Relaxed crystal structures

Li3Zn2VN4 (C2), relaxed in PBEsol:
{"group": "C2", "cell": {"a": 10.246, "b": 4.693, "c": 9.233, "beta": 116.25}, "sites": [["Li", "4c", 0.1083, 0, 0.1676], ["Li", "4c", 0.1223, 0.0384, 0.9087], ["Li", "4c", 0.1293, 0.5331, 0.9517], ["Zn", "4c", 0.1236, 0.9782, 0.4503], ["Zn", "4c", 0.1354, 0.4909, 0.2108], ["V", "4c", 0.1189, 0.4987, 0.6771], ["N", "2a", 0, 0.2778, 0], ["N", "2b", 0, 0.2676, 0.5], ["N", "4c", 0.0106, 0.725, 0.7413], ["N", "4c", 0.2372, 0.2941, 0.8481], ["N", "4c", 0.2441, 0.7029, 0.6266]]}
